Relaxed point defects in SrGeLi2S4 (I-42m)

Each is one defect in a periodic cell, named by the atoms that it adds and removes. Nearby atoms may have rearranged, and its site needn't be the most stable one. Unless it was free, the lattice is the bulk crystal's, which may come from another functional.

Li in place of one Ge atom (Ge5Li13S24Sr6, charge -3), relaxed in r2SCAN:
48
Lattice="-6.5622 0 7.8233 -6.5622 0 -7.8233 -3.2811 -9.8433 -3.9116" pbc="T T T"
S -8.446 -8.487 -9.19
Sr -6.649 -6.644 -7.91
Sr -6.57 -0.003 -7.531
S -8.596 -4.662 -6.578
S -11.232 -8.488 -6.474
Li -13.102 -9.759 -5.894
Li -9.938 -6.627 -5.917
Li -6.652 -3.249 -5.866
S -7.946 -1.38 -5.276
S -7.812 -7.821 -5.211
S -11.867 -5.193 -5.167
S -5.262 -5.246 -5.167
Sr -9.847 -9.842 -4.207
Sr -9.775 -3.209 -4.003
Ge -13.126 -6.547 -3.931
Ge -6.56 -6.539 -3.921
Li -6.564 -0.013 -3.918
Sr -3.353 -3.205 -3.819
S -11.761 -7.802 -2.706
S -7.842 -5.25 -2.654
S -5.315 -7.815 -2.614
S -5.179 -1.372 -2.547
Li -13.14 -9.759 -1.958
Li -9.809 -6.544 -1.986
Li -13.074 -3.268 -1.975
Li -6.474 -3.246 -1.974
Li -3.304 -0.082 -1.982
Li -3.185 -6.623 -1.931
S -8.543 -8.559 -1.276
S -4.532 -4.655 -1.25
S -11.142 -4.592 -1.255
S -8.592 -2.029 -1.307
S -1.908 -2.033 -1.211
Ge -9.841 -9.831 -0.005
Ge -9.844 -3.302 -0.007
Ge -3.277 -3.304 -0.006
Sr -6.484 -6.643 0.086
S -8.548 -4.587 1.249
S -4.64 -2.033 1.206
S -11.134 -8.556 1.265
S -11.089 -2.03 1.297
Li -9.874 -6.544 1.963
Li -6.611 -3.263 1.952
Li -3.253 -0.089 1.967
S -7.865 -1.264 2.648
S -7.933 -7.812 2.689
S -7.807 -5.198 5.148
S -5.26 -1.266 5.171

Sr in place of one S atom (Ge6Li12S23Sr7, charge +2), loosely relaxed in r2SCAN:
48
Lattice="-6.5622 0 7.8233 -6.5622 0 -7.8233 -3.2811 -9.8433 -3.9116" pbc="T T T"
Ge -9.844 -9.663 -7.733
Sr -6.332 -6.276 -7.514
S -8.54 -4.551 -6.47
S -11.204 -8.534 -6.303
Li -9.86 -6.55 -5.828
Li -6.62 -3.194 -5.589
S -7.745 -7.799 -5.195
S -11.901 -5.243 -5.053
S -7.896 -1.262 -5.026
S -5.122 -5.265 -4.93
Sr -3.346 -3.009 -3.966
Sr -9.61 -9.805 -3.941
Ge -13.117 -6.584 -3.857
Sr -9.816 -3.252 -3.878
Ge -6.525 -6.601 -3.799
Li -3.817 -5.961 -2.761
S -5.161 -7.935 -2.588
S -7.817 -5.316 -2.558
S -11.95 -7.953 -2.506
S -5.328 -1.274 -2.546
S -14.509 -5.528 -2.43
Sr -14.796 -8.45 -2.081
Li -13.169 -3.386 -2.135
Li -9.89 -0.018 -2.048
Li -3.333 -0.033 -2.026
Li -9.826 -6.568 -1.885
Li -6.587 -3.231 -1.866
S -2.091 -2.189 -1.42
S -11.131 -4.516 -1.264
S -8.516 -8.533 -1.24
S -4.707 -4.57 -1.108
S -8.58 -1.897 -1.099
Sr -0.366 -0.345 -0.252
Ge -9.819 -9.84 -0.029
Ge -3.304 -3.337 0.047
Sr -6.538 -6.6 0.103
Ge -9.884 -3.26 0.053
Li -9.195 -0.564 0.912
S -11.15 -8.589 1.243
S -4.505 -2 1.321
S -11.219 -1.865 1.279
S -8.64 -4.545 1.357
Li -6.546 -3.27 1.85
Li -9.813 -6.63 1.991
Li -3.251 -0.035 2.104
S -7.757 -1.323 2.611
S -7.934 -7.948 2.817
S -5.316 -1.318 5.174

Sr in place of one S atom (Ge6Li12S23Sr7, charge +4), loosely relaxed in r2SCAN:
48
Lattice="-6.5622 0 7.8233 -6.5622 0 -7.8233 -3.2811 -9.8433 -3.9116" pbc="T T T"
Sr -8.72 -8.472 -9.331
S -11.122 -8.47 -6.452
S -8.472 -4.502 -6.526
Li -6.512 -9.753 -5.895
Li -13.325 -9.705 -5.881
Li -9.751 -6.446 -5.777
Li -6.52 -3.293 -5.63
S -7.737 -7.769 -5.251
S -7.824 -1.253 -5.11
S -11.959 -5.417 -5.018
S -5.047 -5.275 -4.978
Sr -9.896 -3.352 -4.034
Ge -6.489 -6.578 -3.86
Sr -9.549 -9.717 -3.762
Ge -13.203 -6.648 -3.677
Ge -7.276 -0.621 -3.134
Li -3.789 -5.982 -2.895
S -5.167 -7.961 -2.632
S -7.784 -5.272 -2.639
S -5.263 -1.2 -2.615
S -12.099 -7.969 -2.276
S -14.573 -5.536 -2.32
Li -13.204 -3.358 -2.152
Li -9.809 -6.543 -1.912
Li -6.476 -3.321 -1.774
S -2.129 -2.102 -1.482
S -11.074 -4.458 -1.415
S -8.479 -8.482 -1.246
S -8.474 -1.714 -1.184
S -4.615 -4.628 -1.148
Ge -9.799 -9.827 -0.086
Ge -9.874 -3.246 -0.062
Sr -6.547 -6.527 0.019
Ge -3.263 -3.326 -0.017
Sr -12.789 -6.221 0.237
Li -9.301 -0.391 1.021
S -11.098 -8.563 1.191
S -8.57 -4.489 1.201
S -11.182 -1.897 1.189
S -4.481 -2.014 1.27
Li -9.738 -6.647 1.942
Li -6.472 -3.303 1.878
Li -3.284 -0.01 2.053
S -7.708 -1.316 2.528
S -8.046 -8.003 3.079
Sr -9.786 -3.06 3.769
S -5.258 -1.326 5.064
Sr -6.795 -0.299 7.405

Sr in place of one S atom (Ge6Li12S23Sr7, charge +3, atomic moments summing to 0.6 μB), loosely relaxed in r2SCAN:
48
Lattice="-6.5622 0 7.8233 -6.5622 0 -7.8233 -3.2811 -9.8433 -3.9116" pbc="T T T"
Sr -9.545 -7.059 -8.4
S -8.556 -4.742 -6.625
S -11.148 -8.46 -6.464
Li -6.473 -9.842 -5.889
Li -13.22 -9.801 -5.804
Li -6.537 -3.329 -5.803
S -7.836 -1.304 -5.268
S -7.733 -7.857 -5.248
Li -9.787 -6.513 -5.214
S -11.885 -5.319 -5.082
S -5.096 -5.307 -5.083
Sr -9.854 -3.258 -3.955
Ge -6.505 -6.592 -3.905
Ge -13.14 -6.646 -3.836
Li -3.653 -6.09 -3.316
Ge -7.264 -0.693 -3.236
S -7.827 -5.305 -2.705
S -5.19 -1.213 -2.689
S -5.156 -7.894 -2.637
S -11.853 -7.902 -2.544
S -14.484 -5.478 -2.508
Li -13.113 -3.369 -2.074
Li -9.8 -6.581 -1.966
Li -6.479 -3.323 -1.913
S -1.989 -2.101 -1.354
S -8.483 -8.56 -1.3
S -4.564 -4.679 -1.296
S -11.04 -4.522 -1.346
S -8.475 -1.917 -1.342
Ge -3.253 -3.361 -0.051
Ge -9.828 -3.24 0.004
Sr -6.723 -6.542 0.083
Sr -12.686 -6.414 0.093
Sr -6.399 -0.039 0.06
S -11.052 -8.614 1.235
S -4.517 -2.11 1.239
S -8.581 -4.553 1.31
S -11.163 -1.949 1.263
Li -9.548 -0.219 1.58
Li -9.746 -6.636 1.81
Li -6.516 -3.344 1.919
Li -3.269 -0.057 1.945
S -7.714 -1.339 2.568
S -7.941 -7.894 2.775
Sr -9.787 -3.071 3.827
Ge -6.484 -0.03 3.855
S -5.245 -1.325 5.138
Sr -6.626 -0.181 7.651

Sr in place of one Li atom (Ge6Li11S24Sr7, charge +1), loosely relaxed in r2SCAN:
48
Lattice="-6.5622 0 7.8233 -6.5622 0 -7.8233 -3.2811 -9.8433 -3.9116" pbc="T T T"
S -8.261 -8.842 -9.107
Sr -9.839 -6.547 -8.97
S -11.038 -8.434 -6.76
S -8.657 -4.694 -6.731
Li -13.097 -9.773 -5.958
Li -6.623 -3.356 -5.958
Li -6.548 -9.837 -5.91
Li -9.851 -6.577 -5.576
S -7.841 -7.855 -5.229
S -11.847 -5.278 -5.232
S -5.285 -5.272 -5.185
S -7.828 -1.331 -5.175
Ge -6.587 -6.56 -3.951
Ge -13.101 -6.564 -3.947
Sr -9.908 -3.265 -3.896
Sr -3.32 -3.23 -3.923
Ge -6.482 -0.072 -3.948
S -11.789 -7.861 -2.714
S -5.342 -7.881 -2.676
S -7.898 -5.275 -2.71
S -14.338 -5.225 -2.686
S -5.309 -1.287 -2.557
Li -6.764 -3.162 -2.122
Li -9.841 -6.571 -2.021
Li -6.535 -9.824 -1.862
Li -13.105 -3.26 -1.948
S -8.576 -8.557 -1.275
S -11.104 -4.57 -1.319
S -2.018 -1.997 -1.268
S -4.894 -4.28 -1.212
S -8.6 -1.917 -1.241
Sr -12.908 -6.624 -0.002
Sr -6.786 -6.501 0.017
Ge -9.861 -3.283 -0.019
Ge -3.364 -3.202 -0.001
Sr -13.116 -0.029 -0.014
Sr -6.495 -0.039 0.028
S -11.176 -2.057 1.246
S -11.084 -8.577 1.311
S -8.604 -4.539 1.302
S -4.515 -1.95 1.392
Li -9.694 -0.159 1.7
Li -6.555 -3.281 1.906
Li -9.843 -6.558 2.054
S -7.842 -7.849 2.642
S -7.82 -1.317 2.656
Ge -6.555 -0.011 3.918
S -5.259 -1.268 5.199

Ge in place of one S atom (Ge7Li12S23Sr6, charge -2), loosely relaxed in r2SCAN:
48
Lattice="-6.5622 0 7.8233 -6.5622 0 -7.8233 -3.2811 -9.8433 -3.9116" pbc="T T T"
Sr -9.825 -9.787 -11.609
Ge -8.41 -8.456 -9.069
Ge -9.813 -9.8 -7.858
Sr -6.548 -6.541 -7.789
S -8.535 -4.523 -6.563
S -11.237 -8.674 -6.447
Li -6.707 -9.78 -6.244
Li -9.797 -6.691 -6.237
Li -6.595 -3.209 -5.788
S -11.789 -5.312 -5.267
S -7.842 -7.838 -5.197
S -5.287 -5.252 -5.138
S -7.955 -1.35 -5.076
Ge -13.095 -6.556 -3.958
Ge -6.581 -6.584 -3.886
Sr -9.857 -3.32 -3.919
Sr -3.345 -3.22 -3.878
S -11.765 -7.801 -2.697
S -5.239 -7.792 -2.592
S -7.869 -5.291 -2.61
S -5.399 -1.412 -2.547
Li -13.027 -9.832 -2.012
Li -9.833 -6.558 -1.953
Li -3.214 -6.47 -2.015
Li -6.597 -3.339 -1.876
Li -13.151 -3.236 -1.936
Li -9.876 -0.045 -1.892
S -8.535 -8.572 -1.284
S -11.161 -4.573 -1.283
S -2.026 -1.928 -1.269
S -4.553 -4.594 -1.236
S -8.589 -2.044 -1.234
Sr -6.561 0.001 -0.081
Ge -9.83 -9.83 0.007
Sr -6.524 -6.634 0.034
Ge -9.883 -3.312 0.029
Ge -3.281 -3.254 -0.004
S -11.077 -8.542 1.299
S -8.57 -4.596 1.284
S -11.099 -1.971 1.315
S -4.601 -2.008 1.271
Li -9.843 -6.541 2.027
Li -6.574 -3.32 1.976
Li -3.243 -0.032 1.956
S -7.861 -7.832 2.627
S -7.832 -1.283 2.654
S -7.796 -5.159 5.048
S -5.28 -1.288 5.192

Ge in place of one S atom (Ge7Li12S23Sr6, charge -1, atomic moments summing to 0.5 μB), loosely relaxed in r2SCAN:
48
Lattice="-6.5622 0 7.8233 -6.5622 0 -7.8233 -3.2811 -9.8433 -3.9116" pbc="T T T"
Ge -8.477 -8.443 -9.097
Ge -9.878 -9.812 -7.837
Sr -6.55 -0.016 -7.764
S -8.558 -4.535 -6.551
S -11.257 -8.663 -6.44
Li -9.804 -6.672 -6.12
Li -6.607 -9.836 -6.003
Li -6.588 -3.245 -5.795
S -7.807 -7.849 -5.172
S -11.796 -5.308 -5.246
S -5.259 -5.26 -5.153
S -7.953 -1.347 -5.099
Ge -6.547 -6.564 -3.891
Ge -13.104 -6.548 -3.942
Sr -9.858 -3.319 -3.914
Sr -3.323 -3.223 -3.906
S -11.795 -7.81 -2.667
S -5.23 -7.815 -2.605
S -7.833 -5.29 -2.614
S -5.335 -1.337 -2.605
Li -9.821 -6.563 -1.982
Li -3.254 -6.369 -1.965
Li -13.128 -3.253 -1.97
Li -6.581 -3.291 -1.924
Li -9.898 -0.043 -1.874
S -8.543 -8.562 -1.282
S -11.133 -4.576 -1.306
S -2.012 -1.967 -1.276
S -4.59 -4.542 -1.239
S -8.574 -2.038 -1.25
Sr -6.567 -0.003 -0.064
Sr -6.54 -6.611 0.044
Sr -13.093 -6.473 0.025
Ge -9.854 -3.329 0.003
Ge -3.288 -3.253 0.009
S -11.104 -8.56 1.269
S -8.561 -4.599 1.282
S -11.115 -2.022 1.273
S -4.593 -1.996 1.278
Li -9.776 -0.028 1.802
Li -9.84 -6.566 1.998
Li -6.57 -3.31 1.959
Li -3.272 -0.019 1.967
S -7.843 -1.279 2.633
S -7.872 -7.842 2.665
Ge -6.552 -0.001 3.905
S -7.808 -5.172 5.085
S -5.286 -1.295 5.188

Ge in place of one Li atom (Ge7Li11S24Sr6, charge +3), loosely relaxed in r2SCAN:
48
Lattice="-6.5622 0 7.8233 -6.5622 0 -7.8233 -3.2811 -9.8433 -3.9116" pbc="T T T"
S -8.683 -8.312 -8.927
Ge -10.017 -9.817 -7.756
S -11.195 -8.517 -6.463
S -8.466 -4.583 -6.466
Li -6.53 -9.83 -5.876
Li -9.831 -6.558 -5.794
Li -6.534 -3.203 -5.835
S -5.22 -5.176 -5.165
S -7.896 -1.214 -5.221
S -7.746 -7.841 -5.06
S -11.934 -5.28 -5.081
Sr -9.85 -9.84 -3.894
Ge -13.134 -6.722 -3.945
Ge -6.548 -6.392 -3.927
Sr -9.845 -3.303 -3.887
S -5.034 -7.713 -2.743
S -5.272 -1.187 -2.724
S -11.89 -7.844 -2.546
S -7.772 -5.24 -2.533
Li -9.835 -6.544 -1.978
Li -13.071 -3.24 -2.001
Li -6.609 -3.182 -2.015
Li -9.873 -0.054 -1.963
Ge -3.282 -6.569 -1.927
S -2.009 -2.095 -1.37
S -8.524 -8.55 -1.328
S -11.155 -4.558 -1.303
S -8.559 -1.982 -1.283
S -4.445 -4.835 -1.108
Ge -9.818 -9.839 -0.06
Ge -9.871 -3.258 -0.038
Sr -6.725 -6.597 0.136
Sr -12.968 -6.523 0.133
Ge -3.125 -3.327 0.058
S -4.592 -2.14 1.166
S -11.149 -1.934 1.224
S -11.091 -8.595 1.264
S -8.624 -4.545 1.273
Li -9.755 -0.045 1.824
Li -6.615 -3.31 1.923
Li -9.851 -6.569 2.013
Li -3.405 -0.145 1.989
S -7.806 -1.279 2.575
S -7.91 -7.952 2.667
Sr -9.853 -3.119 3.769
S -8.09 -5.424 5.074
S -5.266 -1.303 5.106
Sr -6.585 -0.154 7.679

Ge in place of one Li atom (Ge7Li11S24Sr6, charge +1), relaxed in r2SCAN:
48
Lattice="-6.5622 0 7.8233 -6.5622 0 -7.8233 -3.2811 -9.8433 -3.9116" pbc="T T T"
S -8.712 -8.393 -9.108
Ge -9.959 -9.806 -7.838
Sr -6.528 -6.54 -7.781
S -11.186 -8.561 -6.51
S -8.495 -4.551 -6.515
Li -9.846 -6.557 -5.949
Li -6.577 -9.822 -5.824
Li -6.519 -3.266 -5.802
S -7.892 -7.835 -5.196
S -11.81 -5.294 -5.189
S -7.89 -1.289 -5.205
S -5.266 -5.31 -5.089
Sr -9.86 -9.833 -3.904
Ge -13.059 -6.558 -3.883
Ge -6.643 -6.576 -3.887
Sr -9.851 -3.307 -3.874
S -5.261 -1.213 -2.751
S -5.474 -7.961 -2.578
S -11.826 -7.848 -2.588
Ge -3.284 -6.555 -2.635
S -7.843 -5.259 -2.589
S -14.228 -5.169 -2.577
Li -13.143 -9.808 -1.968
Li -6.516 -3.271 -1.99
Li -9.838 -6.554 -1.938
Li -13.017 -3.194 -1.857
Li -9.857 -0.016 -1.882
S -8.583 -8.571 -1.258
S -4.427 -4.757 -1.294
S -8.519 -2.002 -1.25
S -1.995 -2.018 -1.307
S -11.106 -4.558 -1.22
Ge -9.857 -9.834 0.024
Sr -6.617 -6.598 0.043
Ge -9.814 -3.268 0.021
Ge -3.199 -3.336 -0.015
Sr -0.049 -0.039 -0.026
S -4.613 -2.103 1.155
S -11.138 -8.559 1.311
S -8.565 -4.561 1.324
S -11.125 -1.968 1.268
Li -9.847 -6.565 1.971
Li -6.576 -3.302 1.999
Li -3.416 -0.135 2.019
S -7.837 -1.261 2.638
S -7.859 -7.822 2.729
Sr -9.805 -3.213 3.869
S -5.248 -1.265 5.177

Ge in place of one Li atom (Ge7Li11S24Sr6, charge +2, atomic moments summing to 0.7 μB), loosely relaxed in r2SCAN:
48
Lattice="-6.5622 0 7.8233 -6.5622 0 -7.8233 -3.2811 -9.8433 -3.9116" pbc="T T T"
S -8.711 -8.336 -9.046
Ge -9.994 -9.798 -7.813
S -11.199 -8.547 -6.486
S -8.474 -4.567 -6.495
Li -6.559 -9.82 -5.857
Li -9.842 -6.559 -5.894
Li -6.512 -3.248 -5.808
S -7.84 -7.834 -5.154
S -11.856 -5.294 -5.155
S -7.892 -1.265 -5.213
S -5.223 -5.273 -5.097
Sr -9.855 -9.838 -3.901
Ge -13.082 -6.619 -3.899
Ge -6.611 -6.505 -3.903
Sr -9.858 -3.306 -3.882
S -5.27 -1.193 -2.757
S -11.84 -7.854 -2.576
S -5.344 -7.869 -2.602
S -14.36 -5.266 -2.6
S -7.828 -5.248 -2.576
Ge -3.291 -6.567 -2.324
Li -13.098 -9.838 -2.009
Li -9.837 -6.552 -1.954
Li -6.556 -3.24 -2.009
Li -13.054 -3.204 -1.916
Li -9.877 -0.026 -1.903
S -8.541 -8.566 -1.294
S -11.137 -4.557 -1.251
S -8.539 -1.995 -1.272
S -2.003 -2.042 -1.337
S -4.42 -4.798 -1.231
Ge -9.833 -9.836 -0.019
Ge -9.839 -3.262 -0.006
Ge -3.157 -3.338 0.014
Sr -6.663 -6.598 0.084
Sr -13.037 -6.535 0.084
S -4.603 -2.126 1.145
S -11.135 -1.952 1.248
S -11.107 -8.572 1.285
S -8.596 -4.559 1.299
Li -9.849 -6.567 1.973
Li -6.593 -3.309 1.959
Li -3.393 -0.146 1.986
S -7.819 -1.274 2.613
S -7.9 -7.854 2.731
Sr -9.82 -3.179 3.823
S -5.26 -1.275 5.155
Sr -6.597 -0.078 7.756

Ge in place of one Sr atom (Ge7Li12S24Sr5, charge +2), loosely relaxed in r2SCAN:
48
Lattice="-6.5622 0 7.8233 -6.5622 0 -7.8233 -3.2811 -9.8433 -3.9116" pbc="T T T"
S -8.543 -8.514 -9.027
Ge -9.819 -9.792 -7.792
Sr -6.711 -6.478 -7.752
S -11.082 -8.488 -6.508
S -8.648 -4.59 -6.503
Li -6.836 -3.009 -6.098
Li -9.832 -6.593 -5.838
S -7.785 -7.885 -5.223
S -11.982 -5.33 -5.219
S -5.362 -5.199 -5.215
S -8.022 -1.229 -4.933
Sr -9.881 -9.829 -3.961
Sr -9.809 -3.49 -3.98
Ge -6.569 -6.562 -3.92
Ge -13.068 -6.59 -3.791
Sr -3.369 -3.337 -3.701
Li -9.341 -0.371 -2.939
S -5.282 -7.845 -2.689
S -14.483 -5.371 -2.646
S -7.901 -5.332 -2.627
S -5.297 -1.292 -2.616
S -11.805 -7.839 -2.523
Li -13.249 -3.354 -1.979
Li -6.594 -3.324 -2.029
Li -13.205 -9.729 -1.919
Li -3.347 -6.671 -1.932
Li -9.87 -6.512 -1.884
Li -3.3 -0.14 -1.735
S -11.243 -4.527 -1.292
S -8.552 -2.011 -1.33
S -8.64 -8.536 -1.223
S -4.638 -4.623 -1.238
S -2.02 -2.101 -1.185
Ge -12.048 -0.06 -0.99
Sr -6.532 -6.602 -0.104
Ge -9.955 -3.176 -0.147
Ge -3.377 -3.327 0.029
S -11.456 -1.465 0.715
S -4.649 -2.015 1.298
S -8.835 -4.327 1.364
Li -3.174 -0.054 1.657
Li -6.683 -3.246 1.929
S -10.683 -8.998 1.96
Li -9.899 -6.488 2.25
S -7.754 -7.913 2.604
S -8.003 -1.252 2.793
Ge -6.589 -0.013 3.894
S -5.118 -1.34 5.016

Ge in place of one Sr atom (Ge7Li12S24Sr5, charge +1, atomic moments summing to 0.7 μB), relaxed in r2SCAN:
48
Lattice="-6.5622 0 7.8233 -6.5622 0 -7.8233 -3.2811 -9.8433 -3.9116" pbc="T T T"
S -8.531 -8.567 -9.027
Ge -9.85 -9.837 -7.811
Sr -6.574 -6.569 -7.791
S -11.108 -8.53 -6.535
S -8.57 -4.576 -6.54
Li -6.604 -3.174 -5.978
Li -9.861 -6.576 -5.862
Li -6.515 -9.84 -5.783
S -7.827 -7.836 -5.157
S -11.908 -5.33 -5.213
S -5.308 -5.229 -5.182
S -7.891 -1.314 -5.065
Ge -13.15 -6.609 -3.899
Ge -6.557 -6.534 -3.883
Sr -9.846 -3.349 -3.916
Sr -3.305 -3.3 -3.905
S -5.248 -7.827 -2.658
S -11.857 -7.872 -2.631
S -7.866 -5.281 -2.612
S -5.249 -1.277 -2.63
Li -9.77 -0.007 -2.075
Li -9.854 -6.583 -1.972
Li -3.253 -6.626 -1.972
Li -6.589 -3.284 -2.01
Li -13.169 -3.353 -1.939
S -8.554 -8.595 -1.307
S -11.163 -4.595 -1.327
S -4.563 -4.557 -1.296
S -8.561 -2.007 -1.325
S -1.956 -1.997 -1.216
Ge -9.897 -9.824 -0.078
Ge -9.899 -3.263 -0.087
Sr -6.582 -6.562 -0.035
Ge -3.291 -3.293 0.013
Sr -6.582 -0.012 -0.026
S -11.264 -1.869 1.011
S -11.066 -8.598 1.342
S -8.651 -4.515 1.266
S -4.582 -2.022 1.286
Li -6.609 -3.302 1.907
Li -9.925 -0.002 1.854
Li -3.222 -0.038 1.858
Li -9.861 -6.541 2.047
S -7.875 -7.931 2.627
S -7.896 -1.298 2.622
S -7.887 -5.319 5.16
S -5.348 -1.244 5.218
Ge -6.221 -0.107 7.197
